Relaxed point defects in Ac4O3I4 (Pmm2)

Each is one defect in a periodic cell, named by the atoms that it adds and removes. Nearby atoms may have rearranged, and its site needn't be the most stable one. Unless it was free, the lattice is the bulk crystal's, which may come from another functional.

Ac in place of one O atom (Ac21I20O14, charge +1, atomic moments summing to 0.9 μB), loosely relaxed in r2SCAN+rVV10:
55
Lattice="8.6127 -8.6462 0 8.6127 0 -8.8882 4.3064 8.6462 8.8882" pbc="T T T"
I 10.864 -2.107 -7.191
I 15.091 -6.412 -7.046
I 12.818 -4.188 -4.436
I 8.853 0.013 -4.413
I 8.606 -4.306 -4.295
I 12.979 -0.105 -4.246
I 17.169 -4.469 -4.063
Ac 14.72 -6.795 -3.547
Ac 10.721 -6.549 -2.681
Ac 6.496 -2.061 -2.637
Ac 10.817 -2.121 -2.551
Ac 10.83 2.035 -2.5
Ac 15.051 2.064 -2.489
Ac 15.143 -2.181 -2.363
Ac 19.342 -2.137 -2.402
O 12.923 -6.508 -1.546
O 6.501 0.2 -1.473
O 4.351 -2.141 -1.382
O 2.147 0.009 -1.362
O 8.598 -6.472 -1.338
O 8.615 -2.175 -1.309
O 17.227 2.195 -1.257
O 12.941 -2.221 -1.235
O 10.786 -0.055 -1.185
O 15.089 -0.002 -1.152
O 19.379 0.031 -1.198
O 12.919 2.162 -1.183
O 12.907 6.457 -1.2
O 17.288 -2.082 -1.025
Ac 7.395 2.739 -0.875
Ac 4.349 0.055 -0.192
Ac 8.663 -8.609 -0.05
Ac 12.902 -4.394 -0.094
Ac 4.343 -4.273 -0.061
Ac 8.617 -4.349 -0.099
Ac 8.705 -0.208 0.094
Ac 12.927 -0.028 0.062
Ac 17.236 0.102 0.081
Ac 12.947 4.329 0.091
Ac 8.991 4.812 0.702
I 6.456 -2.198 1.719
I 2.165 2.158 1.725
I 10.756 -2.319 1.814
I 15.071 2.22 1.845
I 14.858 -2.194 1.859
I 10.796 2.092 1.936
I 6.274 1.91 2.045
I 11.038 6.789 2.137
I 16.88 -0.248 4.262
I 12.822 -0.098 4.546
I 8.585 -0.119 4.594
I 8.589 4.293 4.566
I 4.241 4.289 4.71
Ac 10.745 2.074 6.3
Ac 6.404 6.493 6.36

Ac in place of one O atom (Ac21I20O14, charge +3), loosely relaxed in r2SCAN+rVV10:
55
Lattice="8.6127 -8.6462 0 8.6127 0 -8.8882 4.3064 8.6462 8.8882" pbc="T T T"
I 10.783 -2.202 -7.067
I 15.083 -6.45 -7.005
I 8.673 0.026 -4.464
I 8.601 -4.314 -4.264
I 12.843 -4.256 -4.347
I 17.285 -4.333 -4.317
I 12.91 -0.088 -4.338
Ac 6.337 2.07 -3.269
Ac 10.737 -2.047 -2.682
Ac 10.725 -6.594 -2.649
Ac 10.862 2.116 -2.592
Ac 15.113 2.084 -2.568
Ac 6.465 -2.058 -2.55
Ac 15.13 -2.145 -2.478
Ac 19.453 -2.085 -2.547
O 12.981 -6.424 -1.412
O 8.647 -6.471 -1.296
O 4.305 -2.168 -1.288
O 8.619 -2.171 -1.294
O 12.869 -2.131 -1.348
O 2.165 -0.017 -1.319
O 10.725 0.019 -1.295
O 15.104 -0.026 -1.263
O 6.476 0.177 -1.285
O 12.928 2.162 -1.301
O 17.261 2.161 -1.271
O 12.962 6.471 -1.255
O 17.308 -2.183 -1.202
O 19.424 0.011 -1.231
Ac 12.554 -4.169 -0.175
Ac 6.434 2.372 -0.122
Ac 8.592 -4.347 -0.043
Ac 4.165 -0.174 -0.02
Ac 0.022 0.001 -0.015
Ac 12.946 0.016 -0.041
Ac 17.253 0.032 0.004
Ac 13.002 4.325 -0.003
Ac 8.747 -0.218 0.058
Ac 8.953 4.568 0.175
I 15.005 -2.293 1.69
I 6.449 -2.167 1.753
I 10.776 2.14 1.772
I 2.246 2.164 1.75
I 15.082 2.165 1.789
I 10.781 -2.182 1.87
I 10.906 6.582 1.924
I 6.678 2.083 2.83
I 17.121 -0.124 4.355
I 12.931 -0.027 4.456
I 8.73 -0.176 4.631
I 4.269 4.358 4.66
I 8.744 4.406 4.71
Ac 10.786 2.079 6.312
Ac 6.432 6.494 6.281
Ac 8.629 4.293 8.855

Ac in place of one O atom (Ac21I20O14, charge -1), loosely relaxed in r2SCAN+rVV10:
55
Lattice="8.6127 -8.6462 0 8.6127 0 -8.8882 4.3064 8.6462 8.8882" pbc="T T T"
I 10.884 -2.091 -7.19
I 15.105 -6.406 -7.057
I 12.802 -4.18 -4.432
I 8.854 0.015 -4.425
I 8.615 -4.289 -4.282
I 12.967 -0.119 -4.187
I 17.151 -4.466 -4.086
Ac 14.718 -6.788 -3.556
Ac 10.709 -6.55 -2.695
Ac 6.493 -2.042 -2.654
Ac 10.812 -2.091 -2.51
Ac 15.048 2.052 -2.472
Ac 19.362 -2.143 -2.399
Ac 10.788 2.087 -2.429
Ac 15.178 -2.233 -2.32
O 12.839 -6.526 -1.582
O 6.383 0.166 -1.602
O 4.342 -2.157 -1.381
O 2.135 0.006 -1.367
O 8.594 -6.464 -1.342
O 8.605 -2.129 -1.296
O 12.934 -2.214 -1.22
O 19.404 0.041 -1.185
O 17.237 2.18 -1.25
O 12.942 6.479 -1.201
O 17.307 -2.012 -1.1
O 10.804 -0.041 -1.146
O 15.097 0 -1.133
O 12.94 2.165 -1.149
Ac 7.287 2.737 -0.81
Ac 4.352 0.075 -0.216
Ac 12.933 -4.402 -0.102
Ac 4.345 -4.277 -0.073
Ac 8.624 -4.316 -0.119
Ac 8.672 -8.608 -0.046
Ac 8.726 -0.101 0.13
Ac 12.944 -0.034 0.076
Ac 17.25 0.062 0.094
Ac 12.961 4.34 0.098
Ac 9.043 4.698 0.571
I 6.447 -2.176 1.704
I 2.138 2.177 1.709
I 10.75 -2.313 1.81
I 14.903 -2.226 1.813
I 15.104 2.216 1.858
I 10.873 2.078 1.99
I 6.174 1.868 2.09
I 11.045 6.75 2.107
I 16.896 -0.28 4.252
I 12.835 -0.113 4.537
I 8.58 -0.109 4.587
I 8.59 4.265 4.576
I 4.248 4.287 4.718
Ac 10.743 2.063 6.307
Ac 6.414 6.485 6.36

Ac in place of one O atom (Ac21I20O14, charge -3), relaxed in r2SCAN+rVV10:
55
Lattice="8.6127 -8.6462 0 8.6127 0 -8.8882 4.3064 8.6462 8.8882" pbc="T T T"
Ac 17.167 -8.631 -8.818
I 14.879 -6.365 -7.307
I 10.752 -2.133 -6.995
I 7.742 0.039 -5.086
I 13.035 0.007 -4.633
I 13.021 -4.457 -4.466
I 17.208 -4.319 -4.378
I 8.59 -4.381 -4.322
Ac 10.089 -0.045 -3.034
Ac 15.049 -2.177 -2.609
Ac 15.044 2.154 -2.608
Ac 6.518 -2.06 -2.509
Ac 19.371 -2.113 -2.484
Ac 6.478 2.064 -2.509
Ac 10.771 -6.541 -2.402
Ac 11.01 -2.883 -2.265
Ac 10.978 2.827 -2.293
O 15.05 0.001 -1.417
O 17.155 -2.173 -1.322
O 8.631 -2.1 -1.277
O 8.608 2.052 -1.291
O 17.163 2.19 -1.336
O 8.575 -6.477 -1.191
O 4.299 -2.125 -1.237
O 6.434 -0.021 -1.152
O 19.337 0.012 -1.233
O 4.328 2.099 -1.16
O 12.908 6.538 -1.201
O 13.16 -2.352 -1.09
O 2.122 0.006 -1.124
O 13.133 2.329 -1.129
Ac 12.874 -0.009 -0.189
Ac 17.125 0.001 -0.104
Ac 8.528 4.284 -0.017
Ac 8.582 -4.306 0.096
Ac 4.319 -0.013 0.089
Ac 12.998 4.391 0.15
Ac 13.06 -4.414 0.187
Ac 8.596 -0.01 0.15
I 10.577 6.358 1.633
I 6.469 -2.213 1.823
I 10.796 -2.141 1.779
I 15.125 -2.11 1.835
I 10.785 2.148 1.76
I 15.097 2.135 1.803
I 2.083 2.164 1.859
I 6.568 2.175 1.903
I 4.415 4.445 4.431
I 8.664 0.008 4.51
I 12.897 0.036 4.582
I 17.052 -0.01 4.592
I 8.65 4.377 4.643
Ac 10.771 2.143 6.403
Ac 6.426 6.587 6.419
Ac 8.561 4.372 8.83

Ac in place of one O atom (Ac21I20O14, charge +2, atomic moments summing to 0.5 μB), loosely relaxed in r2SCAN+rVV10:
55
Lattice="8.6127 -8.6462 0 8.6127 0 -8.8882 4.3064 8.6462 8.8882" pbc="T T T"
I 10.797 -2.173 -7.11
I 15.068 -6.452 -7.031
I 17.277 -4.32 -4.369
I 12.801 -4.242 -4.364
I 8.682 0.043 -4.443
I 8.588 -4.295 -4.26
I 12.916 -0.13 -4.283
Ac 6.299 2.086 -3.274
Ac 10.724 -6.58 -2.657
Ac 10.712 -2.05 -2.634
Ac 10.841 2.108 -2.595
Ac 15.116 2.051 -2.587
Ac 19.447 -2.117 -2.514
Ac 6.473 -2.008 -2.549
Ac 15.136 -2.231 -2.395
O 12.914 -6.483 -1.407
O 8.628 -6.469 -1.306
O 12.833 -2.154 -1.308
O 4.331 -2.13 -1.299
O 8.589 -2.142 -1.278
O 2.16 -0.003 -1.324
O 10.717 0.039 -1.271
O 6.498 0.244 -1.299
O 12.941 2.155 -1.31
O 17.26 2.155 -1.283
O 17.349 -2.202 -1.159
O 15.11 -0.045 -1.243
O 19.428 0.008 -1.236
O 12.976 6.464 -1.247
Ac 6.544 2.611 -0.261
Ac 8.565 -4.332 -0.065
Ac 12.485 -4.216 -0.14
Ac 8.646 -8.635 -0.028
Ac 4.224 -0.055 -0.049
Ac 12.935 0.006 -0.049
Ac 17.264 0.018 -0.002
Ac 13.013 4.309 -0.015
Ac 8.711 -0.136 0.105
Ac 9.098 4.518 0.259
I 15.021 -2.372 1.633
I 6.435 -2.175 1.745
I 2.189 2.145 1.792
I 15.095 2.144 1.776
I 10.759 -2.158 1.876
I 10.861 2.096 1.868
I 10.95 6.615 1.932
I 6.584 1.93 2.71
I 17.103 -0.117 4.331
I 12.944 -0.052 4.462
I 4.306 4.33 4.647
I 8.694 -0.188 4.651
I 8.715 4.383 4.679
Ac 10.783 2.072 6.304
Ac 6.457 6.512 6.307
Ac 8.628 4.311 8.827

Ac in place of one O atom (Ac21I20O14, charge -2, atomic moments summing to 1.1 μB), relaxed in r2SCAN+rVV10:
55
Lattice="8.6127 -8.6462 0 8.6127 0 -8.8882 4.3064 8.6462 8.8882" pbc="T T T"
Ac 8.56 -0.003 -8.813
I 14.906 -6.417 -7.183
I 10.789 -2.118 -6.981
I 13.844 -0.04 -5.039
I 7.788 -0.009 -4.823
I 8.559 -4.361 -4.299
I 12.901 -4.366 -4.284
I 17.191 -4.31 -4.274
Ac 10.872 0.026 -4.215
Ac 14.951 2.11 -2.552
Ac 6.45 -2.139 -2.497
Ac 14.973 -2.104 -2.549
Ac 19.367 -2.103 -2.463
Ac 6.433 2.123 -2.508
Ac 10.754 -6.551 -2.431
Ac 10.769 -2.513 -2.232
Ac 10.778 2.52 -2.199
O 17.159 -2.128 -1.292
O 6.435 -0.01 -1.251
O 15.031 0.009 -1.281
O 17.151 2.158 -1.289
O 8.583 -6.529 -1.203
O 12.908 -6.508 -1.186
O 8.493 -2.264 -1.163
O 4.277 -2.151 -1.228
O 19.352 0.001 -1.187
O 8.471 2.225 -1.163
O 12.903 6.515 -1.176
O 13.023 -2.283 -1.06
O 2.132 -0.002 -1.124
O 13.04 2.318 -1.037
Ac 8.568 -0.007 -0.071
Ac 12.924 0.004 -0.062
Ac 4.328 -0.01 0.045
Ac 17.147 0.013 -0.037
Ac 8.523 4.39 -0.002
Ac 8.569 -4.395 0.068
Ac 12.966 -4.357 0.139
Ac 12.97 4.378 0.168
I 6.505 -2.364 1.658
I 10.612 6.405 1.726
I 10.741 -2.137 1.79
I 10.726 2.143 1.759
I 6.589 2.316 1.751
I 15.077 -2.111 1.882
I 2.13 2.143 1.893
I 15.082 2.151 1.874
I 8.781 0.004 4.573
I 12.896 0.021 4.589
I 17.057 -0.006 4.604
I 4.291 4.384 4.586
I 8.589 4.325 4.674
Ac 10.74 2.106 6.404
Ac 6.412 6.557 6.419
Ac 8.558 4.308 8.841

Ac in place of one I atom (Ac21I19O15, charge +2), relaxed in r2SCAN+rVV10:
55
Lattice="8.6127 -8.6462 0 8.6127 0 -8.8882 4.3064 8.6462 8.8882" pbc="T T T"
I 10.715 -2.152 -7.072
I 15.116 -6.531 -7.041
Ac 8.648 -0.022 -5.461
I 4.341 0.022 -4.379
I 12.877 -0.033 -4.375
I 17.203 -4.474 -4.276
I 8.637 -4.142 -4.285
I 12.931 -4.307 -4.225
Ac 10.809 -6.503 -2.584
Ac 19.347 -2.141 -2.642
Ac 15.052 2.095 -2.566
Ac 6.488 -2.059 -2.468
Ac 15.052 -2.106 -2.535
Ac 10.757 -2.07 -2.418
Ac 6.484 2.088 -2.444
Ac 10.739 2.06 -2.441
O 8.593 -6.404 -1.363
O 19.336 0.001 -1.4
O 12.894 6.437 -1.357
O 4.273 -2.16 -1.255
O 17.236 -2.213 -1.285
O 2.17 0.015 -1.348
O 15.087 -0.003 -1.277
O 17.243 2.191 -1.306
O 12.878 -6.458 -1.221
O 8.606 -2.188 -1.18
O 12.968 -2.167 -1.205
O 8.609 2.185 -1.171
O 12.951 2.155 -1.244
O 6.44 0.006 -1.146
O 10.79 -0.001 -1.106
Ac 17.224 0.004 -0.088
Ac 12.917 4.32 -0.057
Ac 8.591 -4.332 0.008
Ac 12.945 -4.307 0.036
Ac 4.286 0.002 -0.006
Ac 8.611 4.331 0.04
Ac 8.609 -0.001 0.09
Ac 12.958 0.01 0.063
I 6.423 -2.219 1.822
I 15.124 -2.154 1.834
I 2.086 2.125 1.84
I 6.425 2.183 1.841
I 15.113 2.226 1.793
I 10.824 6.528 1.832
I 10.769 -2.213 1.858
I 10.792 2.212 1.855
I 8.573 -0.022 4.478
I 12.935 0.027 4.5
I 4.286 4.275 4.631
I 8.628 4.356 4.61
Ac 10.736 2.136 6.234
Ac 6.487 6.534 6.272
Ac 12.898 0.008 8.605
Ac 8.615 4.328 8.829

Ac in place of one I atom (Ac21I19O15, charge -2, atomic moments summing to 1.4 μB), loosely relaxed in r2SCAN+rVV10:
55
Lattice="8.6127 -8.6462 0 8.6127 0 -8.8882 4.3064 8.6462 8.8882" pbc="T T T"
I 14.997 -6.423 -7.243
I 10.691 -2.151 -7.078
Ac 8.282 0.328 -5.151
I 4.458 0.03 -4.386
I 12.948 -0.029 -4.373
I 17.201 -4.421 -4.31
I 8.641 -4.33 -4.261
I 12.931 -4.334 -4.254
Ac 10.793 -6.526 -2.564
Ac 19.358 -2.166 -2.607
Ac 15.069 -2.13 -2.556
Ac 10.708 -2.023 -2.556
Ac 15.067 2.077 -2.599
Ac 6.535 -2.068 -2.466
Ac 10.717 2.054 -2.489
Ac 6.506 2.117 -2.395
O 19.345 -0.024 -1.356
O 12.922 6.433 -1.377
O 8.603 -6.471 -1.341
O 17.229 -2.181 -1.301
O 4.24 -2.15 -1.278
O 2.165 -0.012 -1.325
O 15.102 -0.021 -1.272
O 12.996 2.125 -1.267
O 17.212 2.156 -1.34
O 12.849 -6.487 -1.218
O 8.649 -2.2 -1.173
O 12.967 -2.156 -1.244
O 6.418 -0.014 -1.076
O 10.814 -0.015 -1.115
O 8.649 2.206 -1.112
Ac 17.236 -0.008 -0.082
Ac 12.909 4.308 -0.095
Ac 8.633 -4.355 -0.021
Ac 12.904 -4.311 -0.026
Ac 4.264 -0.016 0.011
Ac 8.625 -0.004 0.038
Ac 12.96 -0.011 0.009
Ac 8.644 4.346 0.04
I 6.427 -2.225 1.817
I 15.125 -2.142 1.841
I 2.097 2.108 1.82
I 15.122 2.191 1.79
I 10.837 6.508 1.782
I 10.791 -2.206 1.862
I 6.424 2.188 1.852
I 10.818 2.188 1.854
I 8.619 -0.021 4.46
I 12.93 0 4.483
I 4.288 4.265 4.577
I 8.663 4.356 4.597
Ac 10.771 2.12 6.295
Ac 6.485 6.543 6.265
Ac 12.91 -0.026 8.732
Ac 8.596 4.339 8.781

Ac in place of one I atom (Ac21I19O15, charge -4), relaxed in r2SCAN+rVV10:
55
Lattice="8.6127 -8.6462 0 8.6127 0 -8.8882 4.3064 8.6462 8.8882" pbc="T T T"
I 15.205 -6.441 -7.092
I 10.809 -2.212 -7.141
I 4.334 -0.022 -4.452
I 8.631 -4.31 -4.378
I 8.695 -0.003 -4.428
I 12.915 0.06 -4.42
I 12.949 -4.294 -4.322
I 17.107 -4.152 -4.129
Ac 10.79 -6.5 -2.553
Ac 6.475 -2.095 -2.552
Ac 6.522 2.092 -2.586
Ac 10.787 -2.058 -2.542
Ac 19.391 -2.126 -2.514
Ac 15.068 2.076 -2.509
Ac 15.047 -2.117 -2.435
Ac 10.794 2.137 -2.449
O 8.557 -6.567 -1.477
O 12.984 -6.519 -1.409
O 8.623 -2.054 -1.354
O 2.181 -0.051 -1.396
O 4.302 -2.19 -1.325
O 12.894 -2.072 -1.264
O 6.462 -0.001 -1.256
O 19.336 -0.005 -1.28
O 8.596 2.14 -1.254
O 17.236 2.144 -1.278
O 12.958 6.432 -1.323
O 17.238 -2.143 -1.201
O 15.096 -0.001 -1.156
O 12.993 2.122 -1.19
O 10.792 -0.016 -1.147
Ac 8.641 -4.372 -0.218
Ac 8.694 -8.614 -0.104
Ac 12.901 -4.41 -0.065
Ac 8.601 -0.009 -0.008
Ac 17.268 0.007 0.015
Ac 4.24 0.063 -0.032
Ac 8.636 4.298 -0.011
Ac 12.96 4.316 -0.011
Ac 12.919 -0.017 0.064
I 6.472 -2.193 1.744
I 10.729 -2.324 1.792
I 15.074 -2.231 1.811
I 6.494 2.158 1.778
I 10.775 2.163 1.847
I 15.12 2.175 1.842
I 10.819 6.485 1.78
Ac 1.636 2.691 2.71
I 12.92 -0.083 4.437
I 8.588 -0.027 4.5
I 8.613 4.294 4.529
I 4.3 4.214 4.56
Ac 10.748 2.081 6.262
Ac 6.48 6.488 6.288
Ac 8.643 4.318 8.829

Ac in place of one I atom (Ac21I19O15, charge +1, atomic moments summing to 0.4 μB), loosely relaxed in r2SCAN+rVV10:
55
Lattice="8.6127 -8.6462 0 8.6127 0 -8.8882 4.3064 8.6462 8.8882" pbc="T T T"
I 10.778 -2.215 -7.157
I 15.135 -6.566 -7.002
Ac 8.711 -0.32 -5.346
I 4.335 -0.001 -4.374
I 12.829 -0.045 -4.377
I 17.203 -4.306 -4.256
I 8.638 -4.131 -4.325
I 12.918 -4.298 -4.231
Ac 10.803 -6.496 -2.568
Ac 19.348 -2.109 -2.625
Ac 15.046 2.097 -2.575
Ac 15.056 -2.094 -2.541
Ac 10.694 2.046 -2.515
Ac 6.52 2.07 -2.533
Ac 6.501 -2.079 -2.445
Ac 10.743 -2.091 -2.383
O 8.597 -6.385 -1.354
O 19.334 0.029 -1.373
O 4.273 -2.162 -1.251
O 17.229 -2.174 -1.278
O 2.172 0.026 -1.334
O 15.083 0.016 -1.274
O 12.94 2.154 -1.273
O 17.236 2.197 -1.305
O 12.896 6.453 -1.342
O 12.892 -6.455 -1.246
O 12.975 -2.162 -1.201
O 6.449 0.01 -1.16
O 8.604 2.178 -1.202
O 8.606 -2.207 -1.137
O 10.783 0.004 -1.109
Ac 17.223 0.021 -0.072
Ac 12.89 4.309 -0.087
Ac 12.951 -4.32 0.024
Ac 4.295 0.023 -0.02
Ac 12.949 0.022 0.045
Ac 8.591 4.335 -0.01
Ac 8.598 -4.346 0.066
Ac 8.608 0.01 0.079
I 6.41 -2.191 1.818
I 10.789 -2.191 1.848
I 15.119 -2.147 1.827
I 6.436 2.187 1.845
I 10.781 2.224 1.843
I 15.104 2.222 1.796
I 10.776 6.5 1.778
I 2.068 2.085 1.867
I 8.581 0.015 4.477
I 12.936 0.039 4.494
I 4.287 4.291 4.633
I 8.632 4.364 4.623
Ac 10.746 2.148 6.262
Ac 6.481 6.545 6.301
Ac 12.898 0.036 8.649
Ac 8.649 4.317 8.845

Ac in place of one I atom (Ac21I19O15, charge -1, atomic moments summing to 0.3 μB), relaxed in r2SCAN+rVV10:
55
Lattice="8.6127 -8.6462 0 8.6127 0 -8.8882 4.3064 8.6462 8.8882" pbc="T T T"
I 14.983 -6.417 -7.217
I 10.695 -2.133 -7.056
Ac 8.476 0.496 -5.247
I 4.382 0.024 -4.387
I 12.919 -0.032 -4.382
I 17.21 -4.456 -4.303
I 8.638 -4.342 -4.278
I 12.931 -4.337 -4.241
Ac 10.788 -6.527 -2.564
Ac 19.36 -2.155 -2.613
Ac 15.069 -2.137 -2.555
Ac 15.059 2.081 -2.574
Ac 6.539 -2.059 -2.515
Ac 10.705 -2.061 -2.527
Ac 6.5 2.106 -2.389
Ac 10.729 2.056 -2.435
O 19.343 -0.023 -1.357
O 12.914 6.423 -1.36
O 8.601 -6.465 -1.335
O 4.261 -2.164 -1.286
O 12.965 -2.162 -1.251
O 17.237 -2.192 -1.295
O 2.165 -0.023 -1.332
O 15.095 -0.026 -1.278
O 17.214 2.164 -1.329
O 12.841 -6.493 -1.218
O 8.623 -2.201 -1.182
O 12.99 2.133 -1.239
O 6.43 -0.036 -1.109
O 10.802 -0.039 -1.115
O 8.633 2.191 -1.106
Ac 17.232 -0.009 -0.081
Ac 12.93 4.314 -0.061
Ac 8.618 -4.349 -0.018
Ac 12.902 -4.313 -0.03
Ac 4.271 -0.027 -0.003
Ac 12.957 -0.022 0.022
Ac 8.633 4.343 0.045
Ac 8.618 -0.017 0.053
I 2.154 2.168 1.737
I 6.423 -2.226 1.822
I 15.118 -2.155 1.83
I 6.421 2.181 1.834
I 10.809 2.182 1.849
I 15.117 2.193 1.778
I 10.84 6.541 1.82
I 10.784 -2.217 1.857
I 8.599 -0.025 4.472
I 12.928 0.002 4.485
I 4.281 4.257 4.603
I 8.649 4.341 4.591
Ac 10.764 2.119 6.287
Ac 6.479 6.531 6.265
Ac 12.912 -0.027 8.717
Ac 8.601 4.344 8.799

Ac in place of one I atom (Ac21I19O15, charge -3, atomic moments summing to 0.4 μB), loosely relaxed in r2SCAN+rVV10:
55
Lattice="8.6127 -8.6462 0 8.6127 0 -8.8882 4.3064 8.6462 8.8882" pbc="T T T"
I 15.162 -6.442 -7.116
I 10.814 -2.18 -7.118
I 8.632 -4.299 -4.369
I 4.336 -0.012 -4.448
I 8.674 0.038 -4.411
I 12.911 0.073 -4.405
I 12.963 -4.292 -4.324
I 17.169 -4.231 -4.159
Ac 10.78 -6.519 -2.578
Ac 6.466 -2.109 -2.575
Ac 10.793 -2.057 -2.555
Ac 6.496 2.09 -2.561
Ac 15.055 -2.098 -2.464
Ac 19.392 -2.118 -2.488
Ac 15.069 2.085 -2.501
Ac 10.792 2.128 -2.418
O 8.552 -6.54 -1.468
O 12.97 -6.523 -1.405
O 8.625 -2.072 -1.363
O 2.176 -0.042 -1.38
O 4.303 -2.199 -1.335
O 12.911 -2.092 -1.272
O 6.474 -0.01 -1.278
O 19.343 -0.003 -1.267
O 17.23 2.135 -1.282
O 12.955 6.446 -1.305
O 17.23 -2.148 -1.212
O 10.79 -0.02 -1.151
O 15.088 -0.009 -1.166
O 8.587 2.144 -1.235
O 12.983 2.135 -1.183
Ac 8.587 -4.352 -0.21
Ac 8.682 -8.602 -0.096
Ac 12.899 -4.404 -0.079
Ac 4.267 0.033 -0.059
Ac 8.596 -0.021 -0.006
Ac 17.258 0.01 0.022
Ac 8.623 4.307 0.01
Ac 12.972 4.329 0.011
Ac 12.926 -0.021 0.066
I 10.729 -2.32 1.786
I 6.471 -2.193 1.75
I 15.063 -2.229 1.815
I 6.481 2.157 1.772
I 10.769 2.166 1.83
I 15.112 2.179 1.848
I 10.815 6.493 1.786
Ac 1.811 2.642 2.615
I 12.906 -0.069 4.438
I 8.585 -0.051 4.492
I 8.599 4.285 4.519
I 4.294 4.236 4.633
Ac 10.738 2.081 6.26
Ac 6.479 6.5 6.286
Ac 8.655 4.315 8.833

O in place of one Ac atom (Ac19I20O16, charge -1), loosely relaxed in r2SCAN+rVV10:
55
Lattice="8.6127 -8.6462 0 8.6127 0 -8.8882 4.3064 8.6462 8.8882" pbc="T T T"
I 10.703 -2.168 -7.167
I 15.074 -6.455 -7.142
I 12.893 -8.62 -4.406
I 8.639 -4.282 -4.306
I 12.888 -4.301 -4.314
I 8.58 0.004 -4.339
I 12.898 -0.003 -4.342
I 17.221 -4.379 -4.1
Ac 15.063 -2.059 -2.67
Ac 19.385 -2.001 -2.724
Ac 15.083 2.122 -2.658
Ac 6.453 -2.06 -2.586
Ac 6.437 2.101 -2.598
Ac 10.765 -6.468 -2.546
Ac 10.753 -2.027 -2.536
O 13.023 -2.194 -1.354
O 17.293 -2.138 -1.389
O 15.162 -0.004 -1.384
O 19.385 0.052 -1.39
O 10.752 0.173 -1.398
O 12.886 6.527 -1.374
O 8.598 -6.415 -1.312
O 12.895 -6.414 -1.279
O 4.264 -2.155 -1.295
O 8.517 -2.177 -1.313
O 2.137 0.039 -1.323
O 6.367 0.004 -1.291
O 17.242 2.231 -1.332
O 8.238 2.238 -1.103
O 13.294 2.24 -1.145
O 10.773 -0.9 -0.269
Ac 8.613 4.337 -0.209
Ac 12.94 4.325 -0.21
Ac 17.247 0.026 -0.118
Ac 12.996 0.115 -0.103
Ac 8.62 -4.249 -0.012
Ac 12.909 -4.249 -0.02
Ac 4.276 0.04 -0.034
Ac 8.55 0.122 -0.045
I 15.134 -2.142 1.725
I 2.115 2.16 1.724
I 10.783 2.261 1.742
I 10.762 6.518 1.712
I 6.424 -2.148 1.796
I 15.129 2.21 1.815
I 6.38 2.248 1.879
I 10.783 -2.447 2.139
I 8.649 0.06 4.417
I 12.955 0.082 4.464
I 8.626 4.387 4.566
I 4.319 4.321 4.787
Ac 10.777 2.194 6.288
Ac 6.467 6.601 6.276
Ac 12.901 0.036 8.799
Ac 8.589 4.354 8.842

O in place of one Ac atom (Ac19I20O16, charge -3), loosely relaxed in r2SCAN+rVV10:
55
Lattice="8.6127 -8.6462 0 8.6127 0 -8.8882 4.3064 8.6462 8.8882" pbc="T T T"
I 15.063 -6.538 -7.154
I 10.753 -2.235 -7.153
I 12.876 -0.05 -4.356
I 4.311 -0.037 -4.408
I 8.625 -4.375 -4.289
I 12.899 -4.38 -4.308
I 17.196 -4.378 -4.291
I 8.636 -0.03 -4.326
Ac 10.786 -6.568 -2.553
Ac 19.38 -2.252 -2.58
Ac 15.071 -2.166 -2.61
Ac 6.476 -2.127 -2.581
Ac 6.507 2.082 -2.559
Ac 15.027 2.061 -2.62
Ac 10.767 -2.088 -2.55
O 17.197 -2.164 -1.358
O 8.611 -6.523 -1.323
O 12.913 -6.518 -1.292
O 8.567 -2.261 -1.305
O 12.949 -2.256 -1.317
O 4.309 -2.212 -1.31
O 6.414 -0.076 -1.292
O 15.106 -0.071 -1.347
O 2.17 -0.028 -1.294
O 19.389 -0.04 -1.322
O 17.236 2.128 -1.34
O 12.977 6.5 -1.348
O 10.773 4.549 -1.171
O 10.764 -0.278 -1.104
O 8.315 2.129 -1.099
O 13.23 2.134 -1.138
Ac 12.855 4.236 -0.153
Ac 8.623 -4.358 -0.055
Ac 12.955 -4.346 -0.059
Ac 17.21 -0.059 -0.117
Ac 4.321 -0.037 -0.052
Ac 8.656 0.013 -0.094
Ac 12.896 0.011 -0.128
Ac 8.686 4.251 -0.133
I 15.099 -2.205 1.738
I 2.133 2.107 1.737
I 10.774 -2.254 1.82
I 6.438 -2.218 1.751
I 6.41 2.134 1.841
I 10.783 2.134 1.798
I 15.132 2.131 1.807
I 10.78 6.49 1.805
I 8.646 -0.044 4.446
I 12.933 -0.012 4.468
I 4.351 4.303 4.6
I 8.651 4.29 4.588
Ac 10.771 2.053 6.306
Ac 6.465 6.498 6.298
Ac 8.599 4.272 8.784
Ac 4.305 8.587 8.807

O in place of one Ac atom (Ac19I20O16, charge -5), loosely relaxed in r2SCAN+rVV10:
55
Lattice="8.6127 -8.6462 0 8.6127 0 -8.8882 4.3064 8.6462 8.8882" pbc="T T T"
Ac 12.915 -4.285 -8.785
I 15.051 -6.411 -7.002
I 10.824 -2.14 -7.039
I 8.64 0 -4.358
I 8.574 -4.308 -4.338
I 12.959 0.026 -4.318
I 17.3 -4.271 -4.152
I 12.894 -4.332 -4.144
Ac 6.421 2.072 -2.568
Ac 10.254 -6.92 -2.462
Ac 6.461 -2.152 -2.494
Ac 10.758 -2.127 -2.49
Ac 15.118 -2.068 -2.475
Ac 10.822 2.109 -2.493
Ac 15.113 2.12 -2.385
O 8.615 -2.124 -1.253
O 2.453 -0.124 -1.32
O 6.481 -0.027 -1.256
O 8.613 2.123 -1.323
O 13.055 6.112 -1.337
O 8.554 -5.905 -1.243
O 4.38 -2.22 -1.223
O 17.116 -2.162 -1.188
O 12.919 -2.146 -1.248
O 10.779 -0.006 -1.208
O 4.411 2.134 -1.235
O 12.92 2.136 -1.187
O 15.03 0 -1.124
O 18.923 0.047 -1.075
O 17.107 2.228 -1.074
Ac 12.887 -4.404 -0.121
Ac 8.647 4.345 -0.142
Ac 4.301 0.003 0.013
Ac 8.604 0.02 -0.031
Ac 12.912 -0.03 0.097
Ac 12.933 4.332 0.093
Ac 8.599 -4.22 0.195
Ac 17.132 -0.026 0.229
I 15.116 -2.473 1.721
I 10.719 -2.198 1.781
I 2.189 2.171 1.765
I 6.532 2.166 1.786
I 10.667 2.195 1.771
I 10.732 6.418 1.791
I 6.475 -2.077 1.932
I 15.097 2.3 1.852
I 13.095 -0.173 3.638
I 8.596 8.593 4.459
I 8.665 0.044 4.562
I 4.351 4.236 4.603
I 8.641 4.258 4.716
O 12.593 0.332 6.414
Ac 6.455 6.519 6.426
Ac 11.146 -1.65 6.506
Ac 10.849 2.014 6.656
